Relaxed structures from a DFT study of the reaction Si-CH3 + HCl → Si-Cl + CH4 of one molecule with one Si-CH3 bond in organosilicate glass (SiCOH) with two methyl groups to three Si (modelled as Si27C18O45H54)

They can include metastable forms, forms that only their symmetry keeps from distorting, and reference structures, such as a clean host or a free molecule. Many lattices were held, and may come from another functional. Learned potentials proposed many of the starting structures, and made any amorphous part.

A cell of the film with the gas or its products, at a minimum along the reaction's path (18 C, 1 Cl, 55 H, 45 O and 27 Si atoms), relaxed in r2SCAN+rVV10:
146
Lattice="12.579 0.0609 0.2249 0.062 11.8359 0.0011 0.2299 -0.0009 12.4264" pbc="T T T"
Cl 0.119 6.323 0.247
O 8.044 11.369 0.234
O 12.448 11.685 0.232
C 11.355 2.523 0.341
H 0.373 7.615 0.255
O 3.132 10.647 0.323
Si 4.308 11.753 0.344
H 10.351 2.088 0.377
Si 2.579 9.128 0.384
O 0.934 9.227 0.418
H 2.884 4.318 0.591
H 5.929 8.244 0.563
H 8.524 5.482 0.759
O 3.662 1.263 1.02
Si 2.216 2.008 1.041
H 10.168 6.091 1.021
C 10.759 9.523 1.014
Si 6.979 10.417 1.026
Si 12.379 10.363 1.144
H 6.037 6.248 1.2
O 5.577 11.235 1.191
H 5.536 4.553 1.266
H 9.952 10.203 1.296
H 11.644 2.786 1.365
C 2.452 3.774 1.437
C 9.368 5.491 1.458
H 9.734 4.463 1.554
H 4.359 5.836 1.577
H 10.709 8.63 1.644
H 1.506 4.253 1.699
C 5.395 5.536 1.729
C 3.117 8.3 1.931
H 2.686 7.296 2.01
H 4.202 8.222 2.04
O 1.245 1.312 2.136
H 3.132 3.859 2.29
O 0.164 10.767 2.447
H 8.953 1.785 2.505
O 7.56 10.15 2.52
H 2.745 8.885 2.781
O 8.373 7.682 2.954
Si 0.404 0.369 3.127
Si 8.811 6.121 3.086
Si 5.896 5.437 3.493
C 8.794 1.647 3.58
O 7.517 5.237 3.558
H 8.382 0.643 3.719
O 11.593 1.173 3.71
Si 8.117 9.134 3.658
H 10.466 9.901 3.715
H 2.676 5.389 3.837
H 8.044 2.379 3.897
O 5.188 4.17 4.221
H 0.933 5.43 4.18
O 9.95 5.986 4.255
O 5.519 6.782 4.352
C 9.661 9.752 4.439
O 1.272 0.117 4.47
Si 10.369 1.911 4.481
O 10.721 3.503 4.573
C 1.93 5.433 4.633
O 6.962 8.943 4.807
H 9.506 10.692 4.975
H 4.867 1.284 5.076
O 1.803 2.598 5.156
H 2.063 6.389 5.153
H 10 9.005 5.166
H 6.553 1.693 5.428
Si 10.23 4.836 5.362
Si 6.3 7.634 5.495
Si 1.512 1.111 5.725
C 5.519 1.833 5.761
Si 5.142 3.624 5.768
Si 2.138 4.056 5.831
O 10.301 1.363 6.024
O 8.882 4.512 6.207
O 7.48 6.736 6.153
H 7.364 11.061 6.318
O 3.67 3.988 6.39
O 11.402 5.314 6.382
O 2.742 0.605 6.631
O 6.252 4.431 6.647
O 0.205 1.081 6.66
H 0.18 7.883 6.717
O 5.268 8.037 6.663
H 5.429 1.386 6.753
H 11.745 9.387 6.83
Si 7.613 5.28 6.889
H 8.373 0.376 7.137
O 1.107 4.248 7.086
O 4.126 10.296 7.206
H 8.813 10.487 7.163
C 7.996 11.215 7.199
Si 11.29 1.562 7.294
C 12.148 8.641 7.525
Si 12.103 4.529 7.647
Si 2.959 11.275 7.742
O 11.317 3.1 7.782
H 11.305 8.081 7.941
Si 4.888 9.034 7.871
O 1.58 10.463 7.871
O 10.779 0.586 8.475
Si 0.535 9.455 8.595
C 7.875 5.521 8.692
O 6.201 9.568 8.656
Si 7.003 10.995 8.716
O 5.889 0.402 8.847
H 4.15 2.997 8.768
H 2.575 5.566 8.941
H 8.684 6.236 8.872
O 3.926 8.294 8.919
O 3.299 0.057 9.181
H 8.126 4.582 9.196
C 11.94 5.415 9.242
H 6.968 5.926 9.155
H 12.48 6.365 9.266
H 10.891 5.604 9.489
O 1.357 8.435 9.563
O 12.097 10.409 9.729
Si 4.617 0.818 9.777
C 4.358 2.633 9.78
H 8.148 2.158 9.94
C 2.796 5.954 9.941
Si 11.431 11.87 9.887
H 12.358 4.784 10.034
Si 2.8 7.788 9.974
O 7.9 10.948 10.07
H 5.231 3.173 10.161
H 3.794 5.596 10.217
O 12.457 1.122 10.424
H 3.491 2.882 10.4
H 2.076 5.529 10.645
C 8.064 1.839 10.985
O 10.227 11.756 10.956
Si 8.559 0.071 11.165
O 4.943 0.226 11.256
H 7.029 1.988 11.306
O 3.206 8.322 11.463
H 6.628 9.061 11.492
H 8.701 2.495 11.588
Si 12.771 1.328 12.014
O 1.722 1.793 12.005
H 11.532 3.447 12.183
H 10.822 9.223 12.4
H 7.857 8.255 12.484
C 6.938 8.851 12.521

A cell of the film with the gas or its products, at a minimum along the reaction's path (18 C, 1 Cl, 55 H, 45 O and 27 Si atoms), relaxed in r2SCAN+rVV10:
146
Lattice="12.579 0.0609 0.2249 0.062 11.8359 0.0011 0.2299 -0.0009 12.4264" pbc="T T T"
Si 2.356 9.192 0.073
H 2.975 4.052 0.208
O 8.126 11.057 0.195
O 11.764 0.103 0.341
H 7.244 8.079 0.262
C 6.399 8.772 0.33
Si 4.282 11.619 0.395
H 8.941 5.835 0.55
O 3.408 10.275 0.607
Si 2.077 1.872 0.91
H 5.62 8.307 0.944
C 10.847 9.3 0.94
O 3.476 1.057 1.047
H 11.477 2.992 0.98
C 2.373 3.673 1.038
H 5.95 6.077 1.038
Si 12.222 10.502 0.978
H 1.43 4.229 1.062
Si 6.942 10.366 1.075
O 5.701 11.428 1.131
H 5.356 4.419 1.218
H 10.577 6.089 1.181
H 9.917 9.753 1.288
H 9.777 4.526 1.4
C 9.616 5.608 1.384
Cl 2.231 7.696 1.462
H 4.296 5.793 1.587
H 11.08 8.437 1.571
C 5.322 5.424 1.651
H 2.908 3.882 1.969
O 1.055 1.417 2.079
O 0.144 10.762 2.279
H 8.867 1.754 2.4
O 7.522 10.157 2.576
O 8.437 7.703 2.895
Si 0.301 0.349 3.02
Si 8.89 6.147 2.982
H 4.586 9.334 3.132
O 7.59 5.218 3.327
H 3.372 10.626 3.318
Si 5.96 5.366 3.371
C 8.69 1.622 3.475
H 8.271 0.621 3.61
O 11.459 1.051 3.654
H 2.693 5.258 3.713
Si 8.152 9.122 3.656
H 10.451 10.02 3.655
H 7.941 2.361 3.779
C 4.027 9.936 3.851
H 0.95 5.306 4.054
O 5.333 4.096 4.167
O 9.961 5.974 4.207
O 5.599 6.718 4.219
O 1.219 0.075 4.323
Si 10.264 1.868 4.38
O 10.67 3.453 4.417
C 9.695 9.772 4.404
C 1.946 5.326 4.509
H 3.418 9.279 4.475
H 4.719 10.493 4.483
O 7.043 8.855 4.825
H 4.828 1.213 4.984
H 2.08 6.301 4.992
H 9.514 10.659 5.019
O 1.827 2.515 5.076
H 10.112 8.992 5.051
Si 10.227 4.772 5.258
H 6.52 1.535 5.395
Si 6.318 7.54 5.419
Si 1.47 1.03 5.602
C 5.484 1.726 5.693
Si 5.184 3.534 5.7
Si 2.162 3.976 5.737
O 10.183 1.377 5.941
O 8.892 4.436 6.118
O 7.448 6.618 6.128
O 3.701 3.93 6.276
O 11.429 5.203 6.261
H 7.228 10.948 6.344
O 2.663 0.467 6.527
O 0.128 1.018 6.486
O 5.217 7.94 6.517
O 6.282 4.284 6.642
H 11.582 9.338 6.615
H 5.335 1.282 6.679
H 12.6 7.894 6.657
Si 7.627 5.164 6.849
O 1.13 4.169 6.997
H 8.289 0.143 7.25
Si 11.231 1.504 7.171
O 3.974 10.125 7.163
H 8.609 10.23 7.185
C 7.843 11.011 7.247
C 11.984 8.558 7.272
Si 12.12 4.442 7.542
Si 2.813 11.136 7.642
O 11.326 3.022 7.719
H 11.142 7.976 7.658
O 1.412 10.356 7.706
Si 4.741 8.836 7.76
O 10.72 0.487 8.311
Si 0.362 9.32 8.378
C 7.938 5.392 8.647
H 4.076 2.829 8.732
O 3.745 7.944 8.656
O 5.986 9.361 8.655
Si 6.806 10.78 8.736
H 8.699 6.161 8.812
O 5.704 0.198 8.859
H 8.278 4.464 9.119
C 11.926 5.37 9.108
H 12.421 6.343 9.094
O 3.164 11.744 9.099
H 7.023 5.719 9.151
H 2.336 5.308 9.332
H 10.868 5.514 9.346
O 1.177 8.249 9.296
O 11.928 10.236 9.55
Si 11.306 11.715 9.72
Si 4.412 0.631 9.754
C 4.199 2.455 9.755
Si 2.626 7.703 9.802
H 12.37 4.782 9.917
H 7.882 1.998 10.071
O 7.678 10.714 10.105
H 5.057 2.969 10.199
C 2.56 5.917 10.214
O 12.359 0.908 10.306
H 3.297 2.725 10.313
H 3.534 5.601 10.602
O 10.066 11.613 10.73
H 1.809 5.711 10.984
C 7.841 1.584 11.084
O 3.085 8.575 11.104
Si 8.501 11.675 11.128
O 4.657 0.027 11.241
H 6.808 1.646 11.438
H 8.45 2.216 11.739
H 6.229 8.919 11.747
Si 12.579 1.323 11.865
O 1.602 1.456 11.912
H 12.098 3.752 11.857
H 10.62 2.798 12.019
C 11.67 2.857 12.319
H 10.915 8.952 12.341
O 1.13 9.845 12.325

A cell of the film after the reaction, with the volatile product taken out (17 C, 1 Cl, 51 H, 45 O and 27 Si atoms), relaxed in r2SCAN+rVV10:
141
Lattice="12.579 0.0609 0.2249 0.062 11.8359 0.0011 0.2299 -0.0009 12.4264" pbc="T T T"
Si 2.364 9.195 0.097
H 2.96 4.062 0.206
O 8.121 11.055 0.18
O 11.766 0.097 0.336
H 7.232 8.076 0.261
C 6.389 8.771 0.332
Si 4.277 11.61 0.406
H 8.938 5.845 0.551
O 3.401 10.273 0.676
Si 2.078 1.875 0.901
C 10.846 9.297 0.938
O 3.484 1.072 1.025
H 11.472 2.985 0.99
C 2.361 3.677 1.035
H 5.959 6.057 1.03
H 5.613 8.313 0.954
Si 12.221 10.499 0.982
H 1.413 4.225 1.058
Si 6.941 10.366 1.067
O 5.702 11.43 1.135
H 5.367 4.398 1.212
H 10.575 6.096 1.182
H 9.915 9.748 1.286
H 9.772 4.535 1.398
C 9.612 5.617 1.384
Cl 2.232 7.673 1.457
C 5.33 5.404 1.643
H 4.304 5.772 1.575
H 11.079 8.432 1.567
H 2.893 3.888 1.966
O 1.062 1.406 2.069
O 0.131 10.76 2.286
H 8.896 1.747 2.381
O 7.531 10.163 2.565
O 8.423 7.703 2.904
Si 0.316 0.344 3.023
Si 8.888 6.15 2.985
O 7.593 5.213 3.33
Si 5.962 5.353 3.365
C 8.711 1.618 3.454
H 8.296 0.615 3.589
O 11.485 1.059 3.676
H 2.702 5.257 3.71
Si 8.134 9.125 3.656
H 10.436 10.001 3.677
H 7.956 2.353 3.75
H 0.959 5.306 4.051
O 5.339 4.083 4.165
O 9.965 5.98 4.206
O 5.589 6.706 4.207
O 1.253 0.069 4.314
Si 10.274 1.873 4.377
O 10.672 3.46 4.415
C 9.672 9.765 4.422
C 1.954 5.327 4.506
O 6.991 8.87 4.798
H 4.871 1.201 5.019
H 2.088 6.301 4.988
H 9.496 10.657 5.03
O 1.831 2.517 5.072
H 10.077 8.985 5.076
Si 10.232 4.779 5.257
H 6.556 1.555 5.436
Si 6.303 7.538 5.403
Si 1.474 1.031 5.594
C 5.516 1.736 5.724
Si 5.194 3.539 5.705
Si 2.169 3.977 5.734
O 10.172 1.389 5.938
O 8.896 4.449 6.117
O 7.457 6.636 6.101
O 3.707 3.927 6.275
O 11.435 5.206 6.261
H 7.231 10.964 6.331
O 2.657 0.48 6.538
O 5.203 7.916 6.51
O 6.284 4.312 6.639
H 11.578 9.306 6.63
O 12.697 1.074 6.681
H 5.367 1.304 6.716
H 12.6 7.867 6.687
Si 7.632 5.189 6.839
O 1.137 4.171 6.994
O 3.966 10.117 7.108
H 8.29 0.159 7.241
Si 11.23 1.507 7.16
H 8.613 10.248 7.175
C 7.845 11.026 7.236
C 11.983 8.536 7.295
Si 12.128 4.444 7.539
Si 2.811 11.122 7.623
O 11.337 3.022 7.714
H 11.143 7.956 7.689
Si 4.734 8.841 7.736
O 1.407 10.347 7.688
O 10.722 0.49 8.302
Si 0.362 9.32 8.386
C 7.941 5.433 8.635
O 5.983 9.37 8.62
O 3.739 7.975 8.658
Si 6.809 10.782 8.723
H 4.051 2.794 8.754
H 8.708 6.197 8.795
O 5.707 0.198 8.871
H 8.271 4.507 9.116
C 11.937 5.366 9.11
H 7.027 5.772 9.134
H 12.432 6.339 9.099
O 3.173 11.694 9.091
O 1.182 8.273 9.326
H 2.354 5.338 9.351
H 10.88 5.508 9.351
O 11.927 10.245 9.547
Si 11.304 11.724 9.714
Si 4.403 0.596 9.764
C 4.171 2.418 9.777
Si 2.637 7.733 9.82
H 12.385 4.775 9.915
H 7.853 1.988 10.053
O 7.687 10.698 10.087
H 5.023 2.938 10.227
C 2.578 5.947 10.234
O 12.356 0.916 10.303
H 3.264 2.679 10.331
H 3.553 5.631 10.621
O 10.062 11.627 10.723
H 1.827 5.739 11.003
C 7.819 1.574 11.066
O 3.108 8.606 11.12
Si 8.495 11.67 11.112
O 4.699 11.804 11.244
H 6.787 1.631 11.424
H 8.427 2.211 11.719
H 6.213 8.915 11.751
Si 12.574 1.324 11.864
O 1.597 1.462 11.905
H 12.081 3.749 11.867
H 10.608 2.786 12.036
C 11.661 2.852 12.329
H 10.916 8.951 12.337
O 1.136 9.841 12.342

A cell of the film after the reaction, with the volatile product taken out (17 C, 1 Cl, 51 H, 45 O and 27 Si atoms), relaxed in r2SCAN+rVV10:
141
Lattice="12.579 0.0609 0.2249 0.062 11.8359 0.0011 0.2299 -0.0009 12.4264" pbc="T T T"
Si 2.413 9.214 0.144
O 8.157 11.062 0.217
H 2.982 4.104 0.263
H 7.254 8.096 0.279
O 11.817 0.099 0.369
C 6.41 8.786 0.385
Si 4.32 11.637 0.441
H 8.998 5.877 0.596
O 3.427 10.315 0.723
Si 2.122 1.903 0.939
O 3.539 1.115 1.039
H 5.662 8.318 1.035
C 10.883 9.309 0.995
Si 12.263 10.505 1.028
H 11.533 2.993 1.09
C 2.386 3.707 1.088
H 1.432 4.243 1.114
H 6.012 6.044 1.063
Si 6.976 10.381 1.109
H 10.632 6.131 1.232
O 5.741 11.452 1.173
H 5.419 4.386 1.257
H 9.953 9.769 1.334
H 9.836 4.566 1.439
C 9.671 5.647 1.429
Cl 2.313 7.691 1.505
H 4.359 5.764 1.613
H 11.11 8.452 1.637
C 5.385 5.396 1.681
H 2.915 3.918 2.022
O 1.127 1.407 2.112
O 0.173 10.773 2.33
H 8.954 1.789 2.42
O 7.57 10.18 2.605
Si 8.94 6.169 3.031
O 8.463 7.719 2.953
Si 0.367 0.356 3.065
O 7.65 5.222 3.367
Si 6.019 5.355 3.403
C 8.767 1.64 3.491
H 8.36 0.632 3.608
O 11.54 1.085 3.709
Si 8.167 9.142 3.7
H 10.48 9.989 3.733
H 8.004 2.364 3.796
H 2.77 5.285 3.765
H 1.02 5.297 4.073
O 5.4 4.086 4.209
O 5.639 6.708 4.24
O 10.016 6.001 4.253
O 1.296 0.076 4.36
Si 10.328 1.894 4.417
O 10.723 3.481 4.462
C 2.006 5.335 4.547
C 9.701 9.783 4.473
O 7.018 8.886 4.837
H 2.11 6.31 5.036
H 4.927 1.209 5.082
O 1.889 2.524 5.112
H 9.529 10.693 5.055
H 10.085 9.015 5.153
Si 10.285 4.8 5.305
Si 6.344 7.545 5.437
H 6.615 1.567 5.485
Si 1.526 1.039 5.637
C 5.575 1.748 5.779
Si 5.251 3.55 5.751
Si 2.223 3.985 5.774
O 10.229 1.4 5.975
O 7.508 6.654 6.131
O 8.95 4.47 6.167
O 3.762 3.939 6.315
O 11.49 5.226 6.307
H 7.289 10.982 6.369
O 0.175 1.031 6.507
O 5.241 7.904 6.549
O 2.71 0.482 6.577
O 6.337 4.332 6.683
H 11.56 9.323 6.732
H 5.433 1.322 6.774
H 12.571 7.874 6.767
Si 7.684 5.213 6.881
O 1.19 4.176 7.032
O 4.017 10.116 7.141
Si 11.282 1.521 7.202
H 8.67 10.271 7.218
H 8.336 0.18 7.29
C 7.897 11.045 7.277
C 11.981 8.554 7.39
Si 12.182 4.455 7.582
O 1.452 10.338 7.703
Si 2.857 11.116 7.653
O 11.383 3.038 7.752
H 11.15 7.986 7.818
Si 4.782 8.839 7.771
O 10.772 0.504 8.343
Si 0.408 9.341 8.443
O 6.04 9.368 8.644
C 7.987 5.475 8.675
O 3.79 7.984 8.706
H 4.09 2.786 8.775
H 8.78 6.215 8.828
Si 6.852 10.787 8.756
O 5.74 0.194 8.899
H 12.506 6.339 9.15
O 3.208 11.68 9.129
H 8.279 4.547 9.176
C 12.002 5.371 9.158
H 7.082 5.857 9.159
H 2.409 5.354 9.422
H 10.947 5.522 9.403
O 1.235 8.293 9.376
O 12.011 10.294 9.618
Si 4.437 0.592 9.794
C 4.195 2.412 9.8
Si 11.349 11.757 9.765
Si 2.69 7.754 9.871
H 12.447 4.771 9.958
H 7.88 1.99 10.084
O 7.72 10.707 10.127
H 3.277 2.669 10.339
H 5.036 2.937 10.264
C 2.627 5.971 10.299
O 12.369 0.981 10.356
H 3.6 5.659 10.695
O 10.098 11.635 10.76
C 7.855 1.583 11.1
H 1.872 5.771 11.066
Si 8.531 11.679 11.149
O 3.164 8.635 11.164
O 4.744 11.808 11.276
H 6.826 1.643 11.467
H 8.469 2.224 11.742
H 6.194 8.93 11.821
Si 12.604 1.352 11.924
O 1.628 1.5 11.947
H 12.038 3.764 11.945
H 10.611 2.751 12.193
C 11.673 2.855 12.432
H 10.956 8.949 12.399
O 1.172 9.829 12.391

A cell of the film after the gas was taken out (18 C, 54 H, 45 O and 27 Si atoms), relaxed in r2SCAN+rVV10:
144
Lattice="12.579 0.0609 0.2249 0.062 11.8359 0.0011 0.2299 -0.0009 12.4264" pbc="T T T"
C 11.359 2.659 0.214
H 7.457 8.272 0.16
O 8.106 11.302 0.243
C 6.561 8.895 0.266
O 0.913 9.397 0.272
O 12.231 11.782 0.26
H 2.886 4.311 0.443
Si 2.518 9.171 0.352
Si 4.303 11.773 0.425
O 3.218 10.605 0.646
H 9.01 5.869 0.665
H 5.827 8.335 0.853
O 3.635 1.328 0.989
Si 2.169 2.028 0.967
C 10.751 9.485 1.046
H 6.051 6.134 1.113
Si 12.328 10.407 1.103
Si 6.98 10.484 1.095
O 5.662 11.437 1.226
H 11.599 2.864 1.263
C 2.341 3.828 1.259
H 5.589 4.432 1.287
H 10.632 6.232 1.279
H 9.914 10.121 1.339
H 1.36 4.304 1.352
H 9.928 4.628 1.534
C 9.702 5.697 1.498
H 2.461 7.019 1.542
H 4.409 5.709 1.614
C 5.459 5.434 1.712
C 2.872 8.015 1.74
H 10.777 8.611 1.701
H 3.937 7.914 1.963
O 1.21 1.375 2.092
H 2.892 3.994 2.189
O 0.153 10.799 2.405
H 8.983 1.938 2.46
H 2.386 8.4 2.644
O 7.573 10.232 2.587
O 8.47 7.775 2.987
Si 0.403 0.397 3.082
Si 8.96 6.231 3.092
O 7.674 5.284 3.446
C 8.817 1.727 3.523
Si 6.043 5.415 3.452
H 8.431 0.706 3.594
O 11.603 1.201 3.703
Si 8.161 9.212 3.704
H 10.474 10.062 3.756
H 8.045 2.418 3.876
H 2.8 5.426 3.863
H 1.042 5.381 4.132
O 5.401 4.147 4.239
O 10.04 6.08 4.314
O 5.641 6.769 4.284
O 1.315 0.138 4.394
Si 10.383 1.971 4.444
O 10.756 3.562 4.525
C 9.685 9.869 4.488
C 2.017 5.424 4.627
O 7.006 8.959 4.839
H 9.503 10.789 5.049
H 4.971 1.272 5.116
O 1.902 2.591 5.139
H 2.086 6.38 5.158
H 10.06 9.117 5.191
Si 10.312 4.879 5.367
H 6.654 1.646 5.523
Si 6.351 7.622 5.473
Si 1.554 1.102 5.669
C 5.613 1.817 5.815
Si 5.268 3.615 5.784
Si 2.239 4.044 5.821
O 10.289 1.439 5.991
O 8.973 4.553 6.227
O 7.526 6.738 6.162
O 3.779 3.99 6.355
O 11.515 5.304 6.373
H 7.341 11.043 6.369
O 2.751 0.549 6.594
O 0.217 1.09 6.562
O 5.264 7.984 6.603
O 6.352 4.416 6.702
H 5.474 1.388 6.809
H 11.639 9.356 6.821
Si 7.695 5.298 6.917
H 12.662 7.919 6.899
O 1.209 4.224 7.083
Si 11.317 1.574 7.239
O 4.056 10.195 7.203
H 8.738 10.364 7.22
H 8.385 0.271 7.26
C 7.957 11.13 7.27
C 12.063 8.609 7.501
Si 12.204 4.51 7.636
Si 2.905 11.211 7.703
O 11.397 3.095 7.779
Si 4.835 8.928 7.837
O 1.498 10.44 7.784
H 11.234 8.043 7.936
O 10.799 0.567 8.388
Si 0.475 9.434 8.543
C 7.966 5.55 8.718
O 6.12 9.466 8.666
H 4.125 2.897 8.779
O 3.871 8.099 8.821
Si 6.925 10.89 8.759
O 5.808 0.294 8.887
H 8.748 6.295 8.897
H 8.255 4.618 9.213
C 12.026 5.405 9.226
H 7.046 5.914 9.188
H 12.543 6.367 9.24
O 3.276 11.812 9.158
H 2.438 5.467 9.398
H 10.97 5.57 9.46
O 1.323 8.423 9.494
O 12.054 10.389 9.694
Si 4.523 0.713 9.8
C 4.294 2.534 9.8
Si 11.394 11.856 9.822
H 7.938 2.084 9.956
H 12.452 4.784 10.022
Si 2.766 7.841 9.985
O 7.805 10.836 10.126
H 5.164 3.061 10.205
C 2.67 6.033 10.306
O 12.415 1.103 10.373
H 3.412 2.8 10.391
H 3.637 5.679 10.681
O 10.158 11.76 10.847
C 7.925 1.75 11
H 1.909 5.801 11.059
Si 8.568 11.84 11.154
O 4.799 0.098 11.278
O 3.246 8.621 11.331
H 6.904 1.853 11.378
H 8.562 2.425 11.58
H 6.376 9.061 11.692
O 1.685 1.72 11.946
Si 12.701 1.355 11.959
H 11.663 3.597 12.082
H 10.798 9.144 12.447
H 10.549 2.321 12.597

A cell of the film with the gas or its products, at a minimum along the reaction's path (18 C, 1 Cl, 55 H, 45 O and 27 Si atoms), relaxed in r2SCAN+rVV10:
146
Lattice="12.1381 -0.1756 0.0355 -0.1779 12.2876 0.3125 0.0369 0.3095 12.2571" pbc="T T T"
O 1.07 7.406 0.227
H 10.756 5.214 0.278
C 4.367 10.465 0.57
O 1.928 11.866 0.563
H 9.212 3.087 0.682
C 9.801 2.18 0.847
H 3.903 9.489 0.767
Si 10.646 9.375 0.905
O 4.191 0.983 0.962
H 9.11 1.355 1.044
H 5.388 10.441 0.959
O 7.097 4.551 1.082
H 8.24 9.041 1.119
Si 5.574 1.757 1.218
O 4.741 6.857 1.172
O 11.723 10.576 1.168
H 8.637 10.767 1.16
H 11.884 4.387 1.35
C 11.246 5.268 1.254
Si 3.342 11.786 1.333
Si 0.066 6.99 1.448
C 8.96 9.775 1.495
O 6.699 0.695 1.727
O 11.161 8.047 1.673
H 10.396 2.335 1.754
H 10.464 5.216 2.02
O 5.452 2.935 2.338
Si 6.511 4.174 2.576
H 8.9 9.761 2.585
O 0.97 6.814 2.785
Si 4.946 6.799 2.763
O 3.078 11.506 2.916
O 5.691 5.434 3.185
O 5.856 8.06 3.218
O 6.449 10.622 3.173
O 8.668 -0.032 3.297
H 8.457 2.877 3.347
O 2.101 9.112 3.363
H 11.532 11.908 3.441
Si 6.893 12.169 3.387
O 3.518 6.863 3.507
C 7.872 3.725 3.716
Si 2.064 7.529 3.721
H 10.988 10.286 3.849
H 8.549 4.576 3.854
Si 2.905 10.355 4.021
H 1.011 1.084 4.099
Si 5.853 9.419 4.083
C 11.11 11.299 4.244
O 6.295 0.484 4.357
H 2.491 1.988 4.427
H 0.94 2.836 4.386
H 10.95 5.877 4.381
O 4.345 9.797 4.528
C 1.429 1.902 4.686
H 7.472 3.452 4.697
H 10.797 7.594 4.777
Si 9.51 11.942 4.854
H 11.84 11.236 5.058
C 10.952 6.597 5.204
O 1.64 7.342 5.262
O 2.143 10.944 5.315
O 9.828 1.049 5.368
O 6.752 9.239 5.408
O 8.843 10.801 5.803
Si 5.884 0.37 5.938
H 10.458 3.985 5.911
H 10.103 6.372 5.858
Si 0.396 6.722 6.111
H 5.643 2.766 6.318
O 4.132 12.316 6.32
Si 1.248 1.67 6.504
O 0.798 5.19 6.5
Si 7.517 10.186 6.506
H 7.3 2.219 6.668
H 8.895 3.771 6.717
Si 2.797 11.481 6.721
Si 10.268 1.715 6.787
C 6.243 1.966 6.767
C 9.959 3.525 6.767
H 3.897 5.343 6.906
O 6.531 11.417 6.922
O 11.844 1.419 7.039
O 1.954 0.297 7.053
O 1.99 2.919 7.244
O 0.271 7.643 7.436
H 2.688 9.15 7.427
Si 1.725 4.473 7.639
H 8.609 8.327 7.58
H 10.374 3.976 7.676
H 6.002 1.916 7.832
C 3.333 5.346 7.846
C 7.962 9.137 7.934
C 3.088 10.069 7.867
O 9.397 1.014 7.964
H 4.159 9.931 8.044
H 3.173 6.39 8.141
H 7.066 8.689 8.372
H 3.95 4.869 8.616
H 3.217 0.624 8.731
H 8.497 9.688 8.711
H 2.602 10.219 8.835
O 0.83 4.499 8.999
H 9.731 6.976 8.975
Si -0.075 7.931 8.984
O 11.781 9.359 9.156
Cl 4.298 0.446 9.417
Si 9.401 0.373 9.451
H 10.822 5.698 9.543
H 7.23 4.241 9.572
C 10.613 6.771 9.592
H 6.957 11.741 9.552
O 10.092 11.283 9.703
O 1.256 7.587 9.85
H 6.23 7.589 9.978
H 7.141 0.952 10.188
H 2.02 1.86 10.28
Si 11.252 10.347 10.309
C 7.506 12.307 10.311
H 3.259 3.12 10.374
H 8.122 5.506 10.429
O 10.11 1.411 10.476
C 7.728 4.489 10.517
H 8.575 3.806 10.633
Si 1.01 4.064 10.558
H 10.356 7.033 10.623
C 2.298 2.79 10.782
O 0.309 11.453 10.881
C 6.123 7.894 11.023
H 5.85 8.954 11.043
O 11.687 3.409 11.121
Si 1.799 6.963 11.229
O 3.395 7.162 11.219
H 7.503 11.729 11.242
O 1.423 5.403 11.38
H 7.102 7.786 11.504
O 10.655 9.451 11.537
O 5.2 5.266 11.604
Si 10.938 2.085 11.693
H 4.438 10.908 11.743
H 2.456 2.558 11.839
Si 4.853 6.848 11.841
Si 6.525 4.351 11.896
O 6.089 2.782 12.093
O 12.085 1.053 12.203
Si 0.433 12.054 12.396
